Relaxed structures: amorphous SiO2/HfO2 with an oxide layer of 50% Pr and 50% Ta

Each slab has the added oxide between SiO2 below and HfO2 above. Learned potentials melted, quenched and relaxed it. DFT then relaxed only its middle, for up to 12 steps.

A slab (Hf24O112Pr4Si24Ta4), relaxed in r2SCAN:
168
Lattice="10.5 0 0 0 10.5 0 0 0 30" pbc="T T F"
O 3.533 9.895 5.42
O 1.272 0.677 5.508
O 3.287 2.171 5.476
O 3.229 7.18 5.769
O 9.991 2.781 5.862
Si 2.821 0.724 6.023
O 2.45 4.68 5.986
O 9.232 0.253 6.212
O 5.011 3.895 6.163
Si 0.002 1.269 6.269
O 7.404 2.807 6.319
Si 3.462 3.5 6.382
Si 3.416 8.642 6.45
Si 2.376 6.126 6.68
Si 8.826 3.444 6.79
O 0.836 6.633 6.842
O 8.62 5.064 6.889
Si 6.089 3.212 7.167
O 1.993 8.897 7.246
O 7.237 9.408 7.337
O 4.726 8.61 7.383
Si 8.752 9.887 7.511
O 3.221 0.674 7.629
O 6.768 6.92 7.583
O 9.786 8.64 7.684
O 0.48 1.343 7.829
Si 0.744 7.982 7.773
O 5.498 1.942 7.989
O 3.233 3.182 7.982
Si 7.53 5.58 8.005
Si 6.188 8.374 8.001
O 6.457 4.384 8.218
O 3.021 6.167 8.195
O 9.069 2.975 8.332
Si 3.953 1.817 8.531
O 8.807 0.345 8.83
Si 9.789 1.639 8.889
O 1.108 7.58 9.306
O 8.12 5.828 9.489
Si 2.483 6.756 9.63
O 6.121 8.427 9.593
O 3.919 1.707 10.103
O 3.59 7.792 10.23
O 10.313 1.783 10.417
O 2.098 5.569 10.67
Si 4.965 8.51 10.711
Si 8.376 5.426 11.022
O 9.971 5.359 11.117
O 4.923 10.07 11.083
Si 4.742 1.134 11.377
O 7.618 4.085 11.53
O 6.096 1.942 11.717
O 10.213 9.896 11.723
Si 10.146 0.963 11.817
Si 0.927 5.443 11.809
O 7.909 6.633 12.029
O 5.446 7.693 12
Si 6.542 3.318 12.481
O 3.728 1.306 12.605
O 8.866 1.488 12.64
O 0.969 4.06 12.648
O 5.157 4.199 12.56
O 2.47 9.408 12.588
O 0.99 6.802 12.693
O 1.11 1.405 12.793
Si 6.703 7.32 12.95
Si 2.521 0.43 13.18
Pr 9.679 8.399 13.301
O 3.367 6.009 13.506
Si 4.744 5.225 13.729
Ta 2.564 7.836 13.748
O 7.463 8.442 13.728
Si 0.953 2.93 13.793
O 7.077 3.157 14.039
O 6.02 6.237 13.964
Ta 8.357 1.298 14.548
O 6.739 0.535 14.629
O 2.337 3.174 14.588
O 2.668 0.37 14.746
O 10.198 2.589 14.69
O 1.129 8.284 14.809
O 4.029 8.259 14.769
O 9.483 10.317 14.837
O 4.783 4.521 15.221
Ta 6.518 3.458 16.122
O 4.896 2.325 16.203
Pr 0.968 10.347 16.215
Ta 3.202 3.354 16.301
Pr 4.772 10.356 16.252
O 7.934 2.195 16.362
O 7.058 5.192 16.533
Pr 5.038 6.822 16.499
O 2.7 5.101 16.764
O 6.329 8.698 16.761
O 2.175 1.88 16.883
O 2.781 9.049 16.932
O 6.348 3.397 18.123
O 6.33 0.222 18.349
O 3.687 3.421 18.405
O 8.859 10.488 18.402
O 1.113 0.006 18.544
O 6.317 6.886 18.503
O 3.722 6.987 18.546
O 1.158 7.069 18.526
O 8.797 7.066 18.466
Hf 7.407 8.795 18.497
O 3.697 0.186 18.628
O 8.839 3.56 18.617
O 1.186 3.567 18.672
Hf 7.681 1.752 18.753
Hf 2.235 5.348 18.848
Hf 7.65 5.306 18.76
Hf 2.378 8.74 18.858
Hf 2.247 1.769 18.979
Hf 4.961 3.497 20.017
Hf 10.162 7.106 20.029
Hf 5.053 0.105 20.053
Hf 10.228 3.573 20.093
Hf 5.014 6.997 20.089
O 6.104 8.815 20.057
Hf 10.136 10.457 20.063
O 6.169 1.875 20.218
O 6.136 5.137 20.171
O 0.789 5.356 20.327
O 0.834 8.794 20.321
O 0.774 1.744 20.357
O 8.781 1.709 20.468
O 3.595 1.862 20.544
O 3.573 5.243 20.456
O 8.791 5.346 20.487
O 3.639 8.759 20.495
O 8.786 8.805 20.473
O 4.707 0.041 22.166
O 9.959 0.032 22.18
O 4.708 3.538 22.166
O 9.96 3.533 22.182
O 4.709 7.04 22.162
O 9.96 7.035 22.183
O 2.18 0.035 22.361
O 7.432 0.045 22.372
O 2.183 3.538 22.364
O 7.434 3.541 22.371
O 2.18 7.038 22.36
O 7.436 7.043 22.371
Hf 3.3 1.788 22.647
Hf 3.299 5.29 22.647
Hf 3.299 8.788 22.645
Hf 8.551 1.791 22.667
Hf 8.551 5.291 22.667
Hf 8.55 8.794 22.665
Hf 0.718 0.034 23.76
Hf 5.959 0.043 23.754
Hf 0.72 3.535 23.762
Hf 5.961 3.542 23.754
Hf 0.718 7.036 23.761
Hf 5.961 7.043 23.751
O 4.669 1.795 24.122
O 9.928 1.785 24.135
O 4.668 5.295 24.121
O 9.923 5.284 24.14
O 4.668 8.793 24.119
O 9.923 8.791 24.139
O 1.87 1.785 24.179
O 7.111 1.794 24.189
O 1.866 5.289 24.179
O 7.108 5.293 24.184
O 1.867 8.783 24.179
O 7.108 8.794 24.185

A slab (Hf24O112Pr4Si24Ta4), relaxed in r2SCAN:
168
Lattice="10.5 0 0 0 10.5 0 0 0 30" pbc="T T F"
O 6.418 1.572 5.497
O 6.151 4.342 5.522
O 4.098 6.416 5.498
O 1.29 6.825 5.542
O 9.166 7.465 5.642
O 8.534 3.008 5.669
O 7.341 9.453 5.803
O 0.769 2.7 6.068
Si 6.956 3.012 6.066
O 10.021 4.987 6.131
Si 5.498 5.743 6.13
O 6.619 6.899 6.074
O 4.811 10.078 6.062
Si 2.75 7.057 6.237
Si 6.309 0.128 6.256
Si 10.364 6.546 6.272
Si 7.791 7.989 6.356
O 2.642 0.963 6.527
Si 9.867 3.431 6.477
O 2.774 8.665 6.468
Si 3.431 10.082 6.89
Si 2.055 2.389 7.025
O 3.116 3.634 7.045
O 5.06 5.32 7.636
O 2.64 6.227 7.63
O 6.863 2.955 7.699
O 6.517 0.387 7.841
O 10.346 6.828 7.883
Si 3.524 4.917 7.989
O 8.091 8.083 7.964
O 9.66 3.035 8.052
O 3.594 10.123 8.497
O 1.585 2.335 8.583
Si 6.589 1.735 8.726
Si 9.029 7.041 8.803
O 8.13 5.674 8.977
Si 0.269 3.044 9.22
O 5.174 2.208 9.381
O 3.585 4.408 9.529
O 0.393 4.618 9.762
O 1.644 8.847 9.762
O 7.675 1.35 9.881
Si 2.905 9.867 9.928
O 9.727 7.612 10.168
Si 4.728 3.497 10.265
Si 7.338 5.438 10.428
O 6.064 4.432 10.466
O 2.603 0.792 10.627
O 10.14 2.593 10.682
Si 0.671 8.054 10.81
O 4.019 9.186 10.894
O 6.922 6.919 10.98
Si 10.044 4.213 11.119
Si 7.545 0.551 11.311
O 8.531 4.745 11.314
O 7.863 9.428 11.32
O 1.373 6.77 11.533
O 5.924 0.579 11.556
O 4.069 2.858 11.624
Si 3.002 1.608 11.994
O 0.439 9.156 11.987
Si 4.864 9.948 12.036
Si 7.151 8.144 12.058
O 8.162 1.353 12.539
O 0.275 4.461 12.527
O 1.717 2.062 12.743
O 5.734 8.75 12.696
O 3.932 0.508 12.891
Ta 1.436 5.855 13.274
O 7.87 7.491 13.336
O 3.273 5.573 13.54
O 5.999 4.833 13.626
Si 0.595 9.035 13.594
Pr 10.153 1.945 13.772
Pr 6.044 2.23 14.049
O 0.609 7.439 13.964
O 2.01 9.573 14.198
O 9.961 9.946 14.282
Si 4.545 4.937 14.461
Hf 7.033 6.299 14.737
O 4.286 3.426 14.888
O 0.927 5.056 14.931
O 8.174 2.691 14.988
O 1.26 1.735 15.462
O 8.696 5.702 15.503
O 5.011 6.067 15.547
Ta 2.095 0.18 15.767
O 6.888 7.807 16.011
O 6.432 1.181 16.134
O 3.883 0.366 16.223
Pr 8.821 9.006 16.177
Ta 10.37 5.384 16.46
O 9.073 0.702 16.898
Ta 8.005 2.385 16.864
O 9.688 3.615 16.922
O 10.433 7.3 16.922
O 0.987 9.975 17.072
O 6.825 3.97 17.161
Hf 5.278 0.44 17.722
O 1.229 4.935 17.726
Pr 5.409 7.425 17.757
O 6.639 9.503 18.223
O 4.006 9.228 18.367
O 6.672 1.833 18.494
O 4.153 2.12 18.485
O 4.428 5.385 18.549
Hf 10.336 0.376 18.621
Hf 5.503 3.678 18.633
O 9.195 9.05 18.557
O 9.48 5.635 18.681
O 9.13 2.216 18.767
O 1.213 1.821 19.033
Hf 0.147 3.711 18.97
Hf 0.085 7.56 18.959
O 1.912 7.038 19.527
O 6.966 7.174 19.642
O 1.047 9.403 19.594
O 6.924 3.951 20.042
Hf 7.711 9.137 20.018
Hf 2.921 2.188 20.109
Hf 3.138 5.563 20.102
Hf 2.968 8.977 20.053
O 1.778 4.015 20.174
Hf 8.145 5.611 20.183
Hf 7.789 1.909 20.263
O 9.275 0.336 20.489
O 3.667 0.346 20.584
O 6.715 0.268 20.566
O 4.266 3.739 20.588
O 4.151 7.342 20.632
O 9.409 7.346 20.631
O 9.469 3.919 20.663
O 2.95 2.086 22.258
O 8.2 2.086 22.261
O 2.95 5.588 22.258
O 8.2 5.587 22.26
O 2.951 9.086 22.258
O 8.2 9.085 22.26
O 0.228 2.083 22.46
O 5.479 2.085 22.456
O 0.228 5.583 22.459
O 5.479 5.584 22.455
O 0.229 9.084 22.457
O 5.478 9.086 22.454
Hf 4.368 0.337 22.742
Hf 9.617 0.331 22.745
Hf 4.367 3.836 22.741
Hf 9.616 3.833 22.746
Hf 4.366 7.335 22.74
Hf 9.616 7.333 22.745
Hf 1.704 2.083 23.845
Hf 6.953 2.084 23.846
Hf 1.704 5.582 23.845
Hf 6.953 5.584 23.846
Hf 1.705 9.082 23.844
Hf 6.952 9.085 23.845
O 3.001 0.335 24.215
O 8.249 0.334 24.218
O 2.999 3.835 24.213
O 8.249 3.836 24.219
O 3 7.335 24.216
O 8.249 7.335 24.22
O 0.559 0.332 24.27
O 5.808 0.336 24.267
O 0.558 3.833 24.273
O 5.808 3.836 24.269
O 0.56 7.333 24.27
O 5.808 7.336 24.267

A slab (Hf24O112Pr4Si24Ta4), relaxed in r2SCAN:
168
Lattice="10.5 0 0 0 10.5 0 0 0 30" pbc="T T F"
O 2.559 4.74 5.421
O 4.433 6.752 5.435
O 5.259 4.156 5.49
O 10.474 4.151 5.758
Si 4.066 5.213 5.869
O 2.59 8.597 5.867
O 5.133 9.379 5.931
O 5.955 1.586 5.975
O 10.284 9.016 6.146
O 7.864 3.404 6.168
Si 4.122 8.143 6.274
Si 6.244 3.152 6.355
Si 1.242 4.993 6.372
O 0.971 6.608 6.404
O 7.634 10.082 6.432
Si 6.064 0.06 6.589
Si 1.165 8.214 6.575
Si 9.262 3.897 6.833
Si 8.955 9.348 7.071
O 3.843 5.244 7.468
O 9.126 5.378 7.475
O 8.441 7.936 7.645
O 5.896 3.523 7.901
O 1.379 4.453 7.924
O 4.256 7.725 7.872
O 9.848 2.943 8.047
O 5.434 0.229 8.089
O 1.408 8.662 8.108
O 6.817 6.023 8.248
Si 8.358 6.497 8.325
O 9.446 10.3 8.285
Si 3.867 6.323 8.662
Si 0.545 3.571 9.021
Si 6.134 4.733 8.962
O 2.454 6.623 9.39
Si 6.143 0.525 9.521
O 7.662 1.149 9.485
O 4.857 5.563 9.648
Si 1.876 8.138 9.575
Si 9.08 0.351 9.772
O 1.666 2.725 9.756
O 8.935 6.423 9.834
O 5.124 1.56 10.176
O 10.193 4.207 10.209
O 6.591 4.024 10.333
O 10.412 1.044 10.407
O 6.197 9.672 10.404
O 3.032 8.891 10.479
O 0.618 8.156 10.616
Si 1.253 1.759 10.997
Si 9.472 5.405 10.97
O 8.714 9.813 10.962
O 2.688 1.016 11.129
Si 4.134 1.659 11.422
Si 7.316 9.18 11.494
O 4.214 3.271 11.709
Si 5.735 3.977 11.744
O 7.427 7.63 11.67
O 8.412 4.858 12.024
O 0.121 5.987 11.953
Si 0.681 7.465 12.093
Si 3.055 8.7 12.107
O 0.99 2.401 12.45
O 5.348 5.359 12.449
O 2.318 7.221 12.419
O 4.736 0.91 12.695
O 6.738 3.084 12.689
O 4.539 8.787 12.719
O 2.064 9.666 12.932
O 6.834 9.775 13.003
Si 8.024 3.892 13.274
O 10.448 8.231 13.306
Si 5.28 10.107 13.442
Pr 6.567 6.946 13.648
Pr 3.288 5.056 13.725
O 9.128 2.921 13.878
Hf 0.445 2.342 14.372
O 7.629 4.951 14.425
Ta 0.73 9.695 14.376
O 9.662 0.291 14.548
O 4.679 3.329 14.502
O 4.474 6.721 14.601
O 1.744 0.802 14.841
O 1.225 4.037 15.038
O 4.987 10.204 14.998
O 7.159 1.726 16.026
Ta 5.51 2.865 16.013
O 1.183 8.9 15.964
O 6.734 7.074 16.089
O 3.008 5.463 16.252
O 0.038 6.454 16.328
Ta 8.785 0.737 16.392
O 10.293 1.831 16.413
Hf 4.891 6.566 16.543
Pr 8.226 5.337 16.642
Pr 3.319 10.365 16.606
O 5.912 4.526 16.712
Ta 1.257 4.995 16.791
O 9.092 9.435 16.822
O 4.024 2.241 16.915
O 3.934 8.213 17.27
O 10.048 4.095 17.462
Hf 10.38 8.084 17.661
O 1.905 3.625 18.097
O 8.834 1.153 18.344
O 8.807 6.862 18.283
Hf 0.14 2.433 18.545
O 1.46 6.265 18.497
O 4.664 0.476 18.581
O 1.774 1.12 18.57
O 4.619 6.174 18.593
O 1.502 8.918 18.659
Hf 3.626 2.407 19.012
Hf 3.077 7.531 18.992
O 5.351 3.376 19.248
O 9.577 8.928 19.584
O 7.019 9.013 20.009
Hf 8.506 0.066 20.129
O 0.076 3.546 20.128
Hf 8.434 7.267 20.142
Hf 1.357 4.995 20.231
Hf 4.943 5.038 20.2
Hf 5.287 10.122 20.223
Hf 1.731 10.344 20.156
O 3.125 3.897 20.331
O 3.493 9.041 20.253
O 10.393 0.858 20.558
O 6.726 6.233 20.617
O 6.761 1.006 20.67
O 3.3 1.104 20.675
O 3.185 6.359 20.688
O 10.253 6.416 20.702
O 1.524 5.095 22.315
O 5.025 5.095 22.315
O 8.526 5.095 22.314
O 1.526 10.344 22.317
O 5.024 10.344 22.317
O 8.527 10.344 22.317
O 1.525 2.369 22.509
O 5.025 2.37 22.511
O 8.523 2.37 22.509
O 1.524 7.621 22.507
O 5.025 7.621 22.51
O 8.524 7.62 22.509
Hf 3.274 1.254 22.799
Hf 6.774 1.255 22.8
Hf 10.273 1.255 22.798
Hf 3.274 6.506 22.797
Hf 6.774 6.506 22.798
Hf 10.274 6.505 22.797
Hf 1.525 3.841 23.898
Hf 5.025 3.841 23.898
Hf 8.525 3.842 23.898
Hf 1.525 9.091 23.899
Hf 5.026 9.091 23.9
Hf 8.526 9.091 23.9
O 3.275 2.694 24.324
O 6.774 2.693 24.327
O 10.274 2.694 24.321
O 3.274 5.135 24.271
O 6.777 5.135 24.271
O 10.274 5.135 24.271
O 3.274 7.943 24.323
O 6.775 7.943 24.325
O 10.275 7.943 24.323
O 3.275 10.385 24.275
O 6.774 10.384 24.274
O 10.275 10.385 24.274

A slab (Hf24O112Pr4Si24Ta4), relaxed in r2SCAN:
168
Lattice="10.5 0 0 0 10.5 0 0 0 30" pbc="T T F"
O 8.712 0.802 5.429
O 0.924 1.578 5.543
O 3.571 0.845 5.596
O 3.072 6.178 5.585
O 9.361 3.34 5.671
O 2.744 3.464 5.684
O 6.132 10.405 5.827
O 8.337 8.736 5.87
Si 9.87 1.815 6.008
O 0.664 5.128 5.992
Si 2.43 1.911 6.113
O 8.807 6.131 6.08
O 4.128 8.732 6.055
Si 2.249 4.91 6.233
Si 7.721 10.218 6.172
Si 9.651 4.77 6.414
Si 4.583 10.281 6.354
Si 3.612 7.319 6.641
Si 8.448 7.494 6.911
O 4.711 6.505 7.519
O 9.931 1.533 7.612
O 7.008 7.413 7.604
O 2.51 1.845 7.74
O 2.352 7.602 7.65
O 7.852 10.403 7.785
O 2.392 4.998 7.858
O 4.439 0.126 7.957
O 9.295 4.494 7.987
O 9.434 7.773 8.188
O 7.606 2.42 8.281
O 6.715 4.896 8.369
Si 6.062 6.389 8.379
Si 8.604 1.15 8.466
Si 7.96 3.932 8.739
Si 2.115 6.365 8.689
Si 3.667 1.329 8.758
O 4.771 2.489 9.134
O 0.646 6.389 9.383
Si 9.903 7.391 9.642
O 5.924 6.915 9.88
O 8.731 0.961 10.072
O 3.047 6.088 10.066
O 2.917 0.933 10.168
O 8.305 3.956 10.311
O 8.558 6.883 10.347
O 0 8.663 10.475
O 7.085 9.222 10.526
Pr 5.878 0.639 10.649
O 0.55 1.851 10.764
Si 7.118 7.643 10.762
O 2.468 3.602 10.928
Si 2.114 2.055 11.084
Si 3.123 5.048 11.322
Si 9.664 1.319 11.373
Si 8.453 3.999 11.907
O 4.619 4.747 11.915
Si 10.482 8.998 12.05
O 4.423 9.854 12.097
O 5.482 2.13 12.295
O 8.971 2.477 12.271
O 6.929 7.174 12.252
O 9.837 10.483 12.27
O 9.473 5.131 12.464
O 2.379 1.497 12.602
O 7.042 4.269 12.626
O 2.316 5.673 12.614
O 1.527 9.11 12.583
Si 5.519 3.634 12.773
O 9.71 7.857 12.878
Ta 2.958 10.257 13.025
Si 9.537 6.369 13.522
Pr 5.96 6.497 14.024
Si 1.929 5.563 14.196
O 5.235 3.951 14.334
O 0.42 6.19 14.404
O 8.363 6.304 14.642
O 6.255 8.68 14.607
O 1.899 4.029 14.725
O 3.18 10.227 14.863
O 2.954 6.487 15.099
O 8.266 10.331 15.666
Si 6.857 9.494 15.806
O 5.67 0.136 16.197
O 5.388 5.981 16.396
O 3.394 1.829 16.567
Hf 1.753 3.278 16.555
Pr 5.295 3.523 16.612
Ta 3.9 10.457 16.685
Pr 9.238 6.624 16.812
Hf 9.851 10.444 16.812
O 0.597 1.505 16.877
O 3.596 8.571 16.898
Ta 3.698 6.546 16.956
O 3.242 4.663 17.088
O 0.432 4.759 17.097
O 7.1 8.519 17.087
O 0.037 8.614 17.113
O 6.941 2.21 17.792
O 2.218 6.695 18.513
O 4.497 0.099 18.628
O 7.687 6.612 18.616
O 9.591 0.143 18.726
O 2.005 3.095 18.738
O 4.763 6.874 18.706
O 1.847 10.184 18.803
O 4.802 2.901 18.92
O 10.014 3.166 19.029
O 10.22 6.621 19.038
Hf 6.397 8.109 18.984
Hf 0.828 4.858 19.132
Hf 0.991 8.329 19.11
Ta 6.078 1.379 19.195
O 6.941 10.108 19.181
Hf 0.812 1.473 19.257
Hf 3.544 3.251 20.403
Hf 8.677 6.455 20.411
Hf 3.653 6.614 20.386
Hf 3.443 10.173 20.405
O 7.521 1.592 20.503
Hf 8.726 3.224 20.525
O 7.614 4.795 20.497
O 2.35 4.965 20.454
O 2.417 8.35 20.549
Hf 8.609 10.136 20.47
O 2.357 1.438 20.621
O 7.683 8.246 20.605
O 10.212 8.702 20.681
O 4.942 8.469 20.754
O 4.898 1.322 20.898
O 10.101 1.335 20.917
O 4.774 4.93 20.914
O 10.165 4.903 20.901
O 3.748 3.163 22.525
O 9.002 3.181 22.524
O 3.753 6.652 22.531
O 9.005 6.681 22.523
O 3.747 10.175 22.534
O 9 10.17 22.532
O 1.025 3.174 22.726
O 6.277 3.172 22.712
O 1.032 6.675 22.723
O 6.278 6.668 22.714
O 1.026 10.171 22.739
O 6.272 10.173 22.728
Hf 5.156 1.424 23.015
Hf 10.413 1.424 23.017
Hf 5.157 4.918 23.009
Hf 10.412 4.927 23.01
Hf 5.164 8.418 23.012
Hf 10.412 8.422 23.022
Hf 2.497 3.17 24.113
Hf 7.741 3.176 24.105
Hf 2.496 6.666 24.116
Hf 7.746 6.672 24.105
Hf 2.497 10.17 24.122
Hf 7.744 10.174 24.113
O 1.346 1.425 24.547
O 3.787 1.423 24.491
O 6.594 1.429 24.538
O 9.033 1.43 24.479
O 1.343 4.924 24.543
O 3.786 4.91 24.485
O 6.591 4.923 24.534
O 9.033 4.931 24.476
O 3.788 8.414 24.479
O 6.597 8.42 24.536
O 9.036 8.423 24.488
O 1.348 8.416 24.552

A slab (Hf24O112Pr4Si24Ta4), relaxed in r2SCAN:
168
Lattice="10.5 0 0 0 10.5 0 0 0 30" pbc="T T F"
O 4.519 5.859 5.421
O 4.384 8.617 5.523
O 6.736 7.377 5.56
O 4.951 3.143 5.755
O 8.844 5.83 5.898
Si 5.155 7.275 5.944
O 5.227 0.574 5.957
O 8.979 3.137 6.097
O 2.621 10.382 6.21
O 0.638 4.596 6.354
Si 4.517 4.554 6.412
Si 4.161 9.939 6.429
Si 8.043 7.101 6.495
O 8.569 0.456 6.603
Si 9.541 4.578 6.614
O 9.036 8.365 6.557
O 1.422 2.11 6.665
Si 5.426 1.963 6.772
Si 8.461 1.982 7.119
O 3.075 4.313 7.105
Si 1.598 0.597 7.245
Si 1.624 3.633 7.219
O 6.899 2.22 7.338
Si 9.264 9.726 7.393
O 0.322 10.137 7.438
O 5.689 4.797 7.519
O 5.017 7.252 7.57
O 7.51 6.721 7.992
O 4.508 1.939 8.126
O 4.37 9.854 8.069
O 9.303 4.631 8.247
Si 6.006 6.187 8.291
O 9.339 2.092 8.5
O 2.257 0.732 8.724
O 1.1 3.578 8.772
Si 3.866 0.668 8.91
O 8.564 9.489 8.861
Si 10.008 3.449 9.132
O 5.354 6.241 9.813
O 4.227 0.653 10.408
O 0.067 8.23 10.414
Si 9.113 9.036 10.365
O 10.062 3.32 10.724
O 2.846 7.415 10.694
O 7.79 8.234 10.924
Si 4.416 6.914 11.003
Si 1.395 7.869 11.386
O 9.183 10.275 11.425
O 5.188 8.277 11.476
O 6.356 0.039 11.67
Si 4.861 0.749 11.843
O 1.492 1.47 11.788
Si 6.62 8.887 11.837
Si 0.411 2.702 11.993
O 5.154 2.255 12.27
O 4.434 5.907 12.274
O 1.557 9.232 12.299
O 0.976 6.647 12.355
O 1.185 3.937 12.699
O 3.703 0.134 12.782
Si 2.068 0.251 12.762
O 9.683 2.058 12.841
Ta 8.465 0.646 13.013
Si 0.931 5.394 13.43
O 6.64 6.758 13.418
O 7.202 9.156 13.359
O 6.105 4.218 13.539
Si 5.414 5.685 13.582
Si 5.802 2.665 13.706
O 7.184 1.777 13.824
O 9.923 5.345 14.008
O 1.522 0.478 14.242
Si 7.34 7.849 14.447
O 9.186 0.026 14.534
O 1.963 5.664 14.625
O 8.879 7.692 14.713
O 4.912 2.124 14.914
O 4.7 5.844 15.001
Pr 0.386 8.843 15.052
O 9.167 3.365 15.627
O 6.409 8.041 15.745
Ta 9.379 5.192 15.833
O 2.453 8.303 15.992
Pr 1.801 1.833 16.212
O 7.534 5.533 16.157
O 0.13 6.819 16.405
Pr 8.44 1.376 16.461
Hf 2 6.233 16.591
O 3.574 0.302 16.745
Hf 5.732 6.348 16.682
Ta 5.144 1.693 16.85
O 0.559 4.401 16.754
O 3.616 3.139 16.901
O 6.416 0.244 16.968
O 6.673 2.878 17.004
O 0.541 10.255 16.98
O 3.88 7.051 17.505
Ta 3.211 9.042 17.652
O 6.415 7.229 18.341
O 8.752 10.445 18.333
O 5.388 4.854 18.383
O 8.873 5.131 18.412
O 1.67 7.926 18.437
O 1.622 2.552 18.509
O 8.99 2.588 18.494
O 2.065 5.195 18.488
Hf 7.069 9.176 18.541
O 4.926 9.285 18.481
O 8.907 8.012 18.555
O 4.952 2.044 18.736
Hf 7.243 3.908 18.801
Hf 0.137 4.064 18.789
Hf 10.493 9.258 18.773
Hf 3.632 3.742 18.896
O 2.468 10.312 19.167
O 6.956 0.076 20.025
Hf 5.408 6.537 20.023
Hf 8.828 6.612 20.021
Hf 8.632 1.258 20.058
Hf 1.561 1.395 20.14
Hf 2.009 6.64 20.078
O 10.432 0.184 20.199
O 0.163 5.527 20.168
Pr 4.689 0.288 20.295
O 3.709 5.346 20.294
O 7.115 5.408 20.269
O 7.257 2.761 20.454
O 3.642 7.937 20.542
O 0.108 7.994 20.522
O 7.041 8 20.539
O 3.321 2.511 20.556
O 0.043 2.759 20.552
O 1.818 1.509 22.206
O 5.311 1.507 22.208
O 8.805 1.507 22.208
O 1.815 6.765 22.181
O 5.308 6.761 22.186
O 8.807 6.762 22.182
O 1.815 4.036 22.391
O 5.31 4.033 22.402
O 8.811 4.033 22.397
O 1.817 9.292 22.38
O 5.32 9.29 22.383
O 8.815 9.29 22.381
Hf 0.063 2.921 22.689
Hf 3.562 2.918 22.694
Hf 7.06 2.919 22.695
Hf 0.066 8.175 22.66
Hf 3.567 8.173 22.661
Hf 7.065 8.172 22.664
Hf 1.818 0.251 23.784
Hf 5.318 0.251 23.787
Hf 8.815 0.251 23.785
Hf 1.814 5.514 23.77
Hf 5.311 5.514 23.777
Hf 8.812 5.513 23.773
O 0.062 6.805 24.132
O 3.56 6.805 24.139
O 7.06 6.806 24.14
O 0.065 1.547 24.159
O 3.564 1.545 24.168
O 7.06 1.548 24.169
O 0.065 4.366 24.206
O 3.559 4.363 24.214
O 7.063 4.366 24.212
O 0.067 9.603 24.198
O 3.568 9.601 24.198
O 7.069 9.602 24.203
